Relaxed point defects in RaSi5PN9 (Cc)

Each is one defect in a periodic cell, named by the atoms that it adds and removes. Nearby atoms may have rearranged, and its site needn't be the most stable one. Unless it was free, the lattice is the bulk crystal's, which may come from another functional.

One interstitial Cl atom (ClN54P6Ra6Si30, charge -1), loosely relaxed in r2SCAN:
97
Lattice="4.9319 0 -8.2519 0 -9.8189 0 -9.1229 -4.9094 -8.2443" pbc="T T T"
N -4.868 -9.915 -15.359
P -5.12 -11.359 -14.908
N -3.603 -12.049 -14.796
N -3.524 -7.694 -14.831
N -3.014 -4.905 -14.115
Si -3.045 -6.494 -13.661
Si -2.968 -13.183 -13.594
N -5.964 -11.614 -13.494
N -1.232 -6.877 -13.504
N -1.276 -12.734 -13.431
Ra -1.707 -9.794 -12.735
Ra -6.714 -14.433 -12.245
N -3.752 -7.125 -12.17
N -3.712 -12.536 -12.092
Si -5.01 -11.345 -11.966
Si -5.044 -8.296 -12.002
Si -0.353 -6.448 -11.999
Si -0.356 -3.322 -11.995
N 0.193 -4.888 -11.789
N -4.395 -9.821 -11.693
N -7.376 -9.755 -11.149
N -2.722 -4.856 -11.101
Si 1.742 -11.329 -10.762
P -7.588 -8.281 -10.772
P 1.743 -8.26 -10.788
N -1.359 -7.134 -10.755
Si -2.947 -6.448 -10.803
P -2.915 -3.38 -10.775
N -1.408 -12.499 -10.684
N -6.019 -12.034 -10.696
N -6.072 -7.586 -10.677
N -1.273 -9.811 -9.892
N -5.957 -4.896 -9.744
Si -0.83 -11.361 -9.464
Si -0.854 -8.235 -9.524
Si -5.511 -13.137 -9.436
N -3.731 -12.844 -9.367
N -8.421 -7.97 -9.375
N 0.904 -7.81 -9.434
Si -5.505 -6.464 -9.427
N 0.856 -1.97 -9.361
N -3.79 -6.786 -9.335
Ra -8.926 -14.685 -8.567
Ra -4.175 -9.813 -8.602
Ra 0.473 -4.88 -8.645
N 2.272 -9.814 -8.198
N -6.204 -12.524 -7.976
Si 1.842 -8.267 -7.95
N -1.518 -7.617 -8.028
N 3.201 -7.146 -7.96
N 3.117 -2.794 -8.046
N -1.481 -2.225 -7.952
Si -7.512 -11.376 -7.865
Si -7.476 -8.308 -7.853
N -6.157 -7.136 -7.932
Si -2.82 -6.471 -7.89
Si -2.797 -3.377 -7.852
Si 1.857 -1.576 -7.925
N -6.866 -9.848 -7.687
N -2.215 -4.927 -7.682
N -0.502 -9.894 -6.988
N -5.08 -4.977 -6.914
Si -0.704 -8.307 -6.661
Si 3.975 -3.435 -6.666
P -0.673 -11.372 -6.648
N 0.904 -7.646 -6.607
N -3.832 -7.157 -6.581
P -5.352 -6.458 -6.626
Si -5.38 -3.39 -6.613
N -3.782 -2.701 -6.597
N 0.841 -2.238 -6.568
Cl 3.637 -0.794 -6.141
N -3.765 -9.833 -5.788
N 0.802 -4.938 -5.783
Si -3.312 -11.388 -5.376
Si 1.345 -6.471 -5.396
Si -3.304 -8.294 -5.347
Si 1.372 -3.422 -5.342
N -1.516 -1.89 -5.254
N -1.583 -7.955 -5.217
N 3.092 -3.348 -5.186
Ra -2.053 -4.912 -4.529
N -3.926 -7.552 -3.855
N 0.684 -7.13 -3.887
N -3.956 -2.222 -3.891
N 0.741 -2.676 -3.828
Si -0.671 -8.239 -3.749
Si -0.621 -1.562 -3.728
N -0.158 -9.804 -3.49
N -3.078 -9.739 -2.923
Si 1.507 -6.417 -2.523
N -1.592 -2.201 -2.455
N -1.655 -7.605 -2.42
N -1.541 -4.922 -1.724
Si -1.108 -3.371 -1.268
Si -1.083 -6.438 -1.213
N 0.643 -6.764 -1.078

One interstitial Cl atom (ClN54P6Ra6Si30, charge +1), relaxed in r2SCAN:
97
Lattice="4.9319 0 -8.2519 0 -9.8189 0 -9.1229 -4.9094 -8.2443" pbc="T T T"
N -4.899 -9.866 -15.278
P -5.107 -11.337 -14.921
N -3.548 -7.593 -14.878
N -3.594 -12.022 -14.83
N -3.529 -4.9 -14.061
Si -3.076 -6.456 -13.662
Si -3.058 -13.187 -13.617
N -1.338 -12.855 -13.495
N -5.931 -11.676 -13.519
N -5.991 -7.943 -13.471
N -1.278 -6.762 -13.543
Ra -6.406 -14.714 -12.751
Ra -1.752 -9.804 -12.784
N -3.739 -7.098 -12.175
N -3.69 -12.486 -12.104
Si -0.396 -3.316 -12.052
Si -5.009 -11.337 -11.994
Si -5.031 -8.248 -12.019
Si -0.374 -6.452 -12.03
N -4.434 -9.79 -11.801
N 0.165 -4.882 -11.835
N -2.709 -4.832 -11.17
Si 1.761 -11.314 -10.807
P -7.578 -8.273 -10.797
P 1.784 -8.272 -10.801
Si -2.929 -6.414 -10.811
P -2.905 -3.361 -10.806
N -1.382 -12.497 -10.7
N -6.012 -12.008 -10.747
N -6.064 -7.59 -10.702
N -1.333 -7.1 -10.744
N -1.311 -9.797 -9.949
N -5.991 -4.889 -9.938
Si -5.544 -13.151 -9.535
Si -0.834 -11.322 -9.488
Si -0.853 -8.246 -9.532
Si -5.528 -6.422 -9.493
N -3.746 -12.841 -9.414
N 0.952 -7.955 -9.403
N -8.402 -7.937 -9.398
N -3.809 -6.759 -9.371
N 0.892 -1.818 -9.357
N -8.459 -11.66 -9.349
Ra 0.727 -4.86 -9.063
Ra -8.869 -14.708 -8.636
Ra -4.221 -9.805 -8.647
N -6.207 -12.514 -8.048
N -1.535 -7.612 -8.045
N -6.163 -7.112 -7.979
N 3.211 -7.116 -7.976
N 3.157 -2.695 -8.045
N -1.483 -2.205 -7.978
Si -7.498 -11.359 -7.897
Si -7.478 -8.27 -7.873
Si 1.887 -8.276 -7.88
Si -2.865 -6.518 -7.929
Si -2.839 -3.299 -7.909
Si 1.861 -1.533 -7.903
N -2.323 -4.911 -7.799
N -6.897 -9.816 -7.68
N 2.48 -9.818 -7.684
N -0.459 -9.868 -7.07
N -5.147 -4.957 -7.043
P -0.683 -11.332 -6.673
Si -0.706 -8.291 -6.678
P -5.37 -6.427 -6.681
Cl -0.692 -4.919 -6.664
Si -5.393 -3.375 -6.685
Si 3.988 -3.374 -6.683
N -3.8 -12.5 -6.62
N 0.896 -7.61 -6.614
N -3.852 -7.123 -6.579
N 0.841 -2.201 -6.571
N -3.797 -9.812 -5.801
N 1.071 -4.906 -5.781
Si -3.316 -11.361 -5.402
Si -3.298 -8.286 -5.358
Si 1.421 -6.529 -5.386
Si 1.428 -3.305 -5.344
N -1.518 -1.818 -5.273
N -1.577 -7.986 -5.225
Ra -2.165 -4.882 -4.222
N -3.986 -12.027 -3.914
N 0.699 -7.106 -3.919
N 0.745 -2.664 -3.852
Si -0.608 -8.255 -3.778
N -3.941 -7.564 -3.849
Si -0.586 -1.512 -3.753
N 0.007 -9.791 -3.533
N -2.928 -9.738 -2.939
N 1.739 -4.832 -2.934
Si 1.521 -6.414 -2.558
N -1.632 -7.568 -2.452
N -1.582 -2.21 -2.497
N -1.492 -4.886 -1.628
Si -1.055 -3.307 -1.26
Si -1.042 -6.442 -1.217

One interstitial Cl atom (ClN54P6Ra6Si30, atomic moments summing to 0.8 μB), loosely relaxed in r2SCAN:
97
Lattice="4.9319 0 -8.2519 0 -9.8189 0 -9.1229 -4.9094 -8.2443" pbc="T T T"
N -4.898 -9.903 -15.306
P -5.13 -11.364 -14.891
N -3.609 -12.054 -14.793
N -3.547 -7.649 -14.833
N -3.021 -4.93 -14.042
Si -2.98 -13.165 -13.578
Si -2.996 -6.536 -13.63
N -5.968 -11.641 -13.486
N -1.22 -6.89 -13.496
N -1.286 -12.767 -13.439
Ra -1.708 -9.828 -12.714
Ra -6.697 -14.643 -12.271
N -3.756 -7.111 -12.162
N -3.716 -12.537 -12.085
Si -5.024 -11.356 -11.972
Si -5.049 -8.278 -12.004
Si -0.342 -6.463 -11.984
Si -0.36 -3.341 -11.998
N 0.199 -4.901 -11.788
N -4.427 -9.816 -11.735
N -7.375 -9.762 -11.15
N -2.71 -4.859 -11.088
Si 1.738 -11.351 -10.777
P -7.592 -8.292 -10.768
P 1.756 -8.276 -10.783
Si -2.938 -6.448 -10.787
P -2.915 -3.385 -10.771
N -1.409 -12.507 -10.689
N -6.026 -12.055 -10.708
N -6.076 -7.588 -10.671
N -1.354 -7.144 -10.746
N -1.283 -9.822 -9.889
N -5.947 -4.907 -9.757
Si -5.506 -13.143 -9.45
Si -0.847 -11.372 -9.468
Si -0.858 -8.251 -9.516
N -3.732 -12.846 -9.368
N -8.424 -7.976 -9.37
N 0.914 -7.851 -9.421
Si -5.495 -6.473 -9.421
N 0.845 -1.98 -9.374
N -3.787 -6.797 -9.328
Ra -8.782 -14.697 -8.78
Ra -4.177 -9.821 -8.587
Ra 0.445 -4.912 -8.632
N 2.211 -9.842 -8.131
N -6.217 -12.533 -7.99
N -1.515 -7.616 -8.026
N 3.2 -7.151 -7.953
N 3.134 -2.745 -8.024
N -1.481 -2.237 -7.952
Si -7.517 -11.377 -7.861
Si 1.831 -8.243 -7.928
N -6.159 -7.143 -7.931
Si -2.82 -6.478 -7.883
Si -2.803 -3.382 -7.852
Si 1.807 -1.628 -7.947
Si -7.487 -8.301 -7.844
N -6.889 -9.844 -7.661
N -2.227 -4.932 -7.668
N -0.522 -9.892 -6.993
N -5.11 -4.985 -6.92
Si -0.71 -8.306 -6.658
Si 3.971 -3.414 -6.655
N -3.793 -12.521 -6.604
P -0.692 -11.367 -6.648
N 0.895 -7.641 -6.597
N -3.832 -7.158 -6.572
P -5.347 -6.468 -6.627
Si -5.384 -3.394 -6.627
N 0.836 -2.222 -6.561
Cl 3.801 -0.201 -6.406
N -3.771 -9.836 -5.777
N 0.855 -4.93 -5.775
Si -3.321 -11.395 -5.381
Si 1.358 -6.479 -5.384
Si -3.302 -8.3 -5.342
Si 1.376 -3.401 -5.34
N -1.526 -1.897 -5.256
N -1.584 -7.956 -5.214
N 3.095 -3.16 -5.197
Ra -2.049 -4.918 -4.514
N 0.695 -7.15 -3.886
N -3.969 -2.23 -3.899
Si -0.662 -8.246 -3.757
N -3.924 -7.573 -3.842
N 0.735 -2.678 -3.823
Si -0.633 -1.572 -3.734
N -0.149 -9.816 -3.505
N -3.051 -9.757 -2.893
Si 1.508 -6.429 -2.525
N -1.596 -2.214 -2.456
N -1.644 -7.614 -2.416
N -1.558 -4.917 -1.685
Si -1.109 -3.365 -1.254
Si -1.088 -6.44 -1.207
N 0.641 -6.759 -1.077
